Relaxed surfaces of SiIn3Li3Se4Te4 (P-4)

Miller indices refer to the conventional cell with roughly a = 6.2 Å, c = 11.5 Å. A slab's termination, or an adsorbate's site, needn't be the most stable one. Unless it was free, the lattice is the bulk crystal's, which may come from another functional.

A (101) slab (6 In, 6 Li, 8 Se, 2 Si and 8 Te atoms), relaxed in r2SCAN+rVV10 with the first 11 atoms held:
30
Lattice="6.3053 0 0 0 12.7783 0 0 0 25.3978" pbc="T T F"
In 0 1.722 10.941
Si 3.153 8.111 10.941
Te 4.812 12.248 11.611
Se 1.646 6.554 11.666
Li 0 9.926 11.971
Li 3.153 4.742 12.654
Se 4.551 8.235 12.744
Te 1.694 2.402 13.044
Li 3.153 0.167 13.683
Te 1.493 10.809 14.149
Se 4.659 4.823 14.717
Te 1.135 5.273 7.209
Li 3.142 6.9 7.548
Li 2.747 3.448 8.428
Te 1.33 1.043 8.519
Se 4.639 7.9 9.203
In 0.078 5.901 9.643
In 2.727 11.991 9.931
Se 1.681 9.663 10.03
Te 4.601 3.865 10.423
In 3.054 8.589 14.97
In 6.26 2.8 15.227
Se 1.61 6.489 15.263
In 5.691 11.165 15.925
Te 4.481 0.824 16.059
Si 3.064 5.101 16.406
Se 1.616 3.444 17.103
Li 6.186 5.684 17.072
Te 4.776 8.885 17.094
Se 3.995 5.766 18.268

A (101) slab (6 In, 6 Li, 8 Se, 2 Si and 8 Te atoms), relaxed in r2SCAN+rVV10 with the first 11 atoms held:
30
Lattice="6.3053 0 0 0 12.7783 0 0 0 24.8431" pbc="T T F"
Li 0 9.926 10.476
Li 3.153 4.742 11.16
Se 4.551 8.235 11.249
Te 1.694 2.402 11.549
Li 3.153 0.167 12.189
Te 1.493 10.809 12.654
Se 4.659 4.823 13.223
In 3.153 8.719 13.416
In 0 2.836 13.703
Se 1.754 6.611 14.113
Te 4.611 0.764 14.436
Te 1.56 1.289 7.13
Se 4.566 8.013 7.674
Se 1.709 9.87 8.616
In 2.837 12.202 8.578
Te 4.478 3.915 8.723
In 5.811 6.251 9.066
In 0.041 1.961 9.379
Si 3.152 8.29 9.406
Se 1.762 6.629 10.183
Te 4.983 12.369 10.199
Si 3.177 5.04 15.038
In 0.101 11.452 15.065
Li 5.95 6.265 15.405
Te 4.966 9.051 15.48
Se 1.608 3.448 15.63
Li 2.838 1.395 16.473
Se 4.239 5.364 16.905
Li 3.141 10.068 17.171
Te 1.411 12.029 17.369

A (102) slab (9 In, 9 Li, 12 Se, 3 Si and 12 Te atoms), relaxed in r2SCAN+rVV10 with the first 19 atoms held:
45
Lattice="6.3053 0 0 0 16.8094 0 0 0 26.8632" pbc="T T F"
In 0 11.023 11.121
In 0 15.418 11.339
Te 4.611 13.22 11.355
Se 4.659 0.643 11.533
Te 1.493 6.487 12.948
Se 1.754 2.043 12.957
In 3.153 4.263 12.987
Si 3.153 0.253 13.205
Li 3.153 8.658 13.205
Te 1.694 10.979 13.33
Se 1.646 15.354 13.382
Li 3.153 13.318 13.725
Li 0 1.632 14.77
Se 4.551 16.592 14.949
Te 4.812 3.945 15.188
In 0 6.293 15.29
Te 4.611 8.49 15.524
In 0 10.687 15.508
Se 4.659 12.722 15.702
Se 5.003 5.199 7.507
In 5.548 2.47 8.294
Se 2.017 3.082 8.626
Se 1.908 6.713 8.645
Te 1.52 11.101 8.762
Si 3.315 4.869 8.915
Te 1.242 15.689 8.949
Li 2.832 13.573 9.279
In 2.898 8.867 9.499
Li 6.014 6.197 9.643
Li 2.842 0.96 9.681
Se 4.567 4.548 10.853
Te 5.026 8.53 11.159
Te 1.809 1.969 16.93
In 3.27 16.407 17.205
Se 1.835 14.247 17.266
Li 3.273 4.287 17.409
Si 3.196 12.425 17.463
Se 1.593 10.73 17.57
Te 1.147 6.054 17.915
Li 3.869 9.607 18.087
Li 6.252 12.834 18.143
In 6.038 1.979 18.662
Te 5.505 4.647 19.289
Se 4.312 11.867 19.298
Te 4.829 16.52 19.497
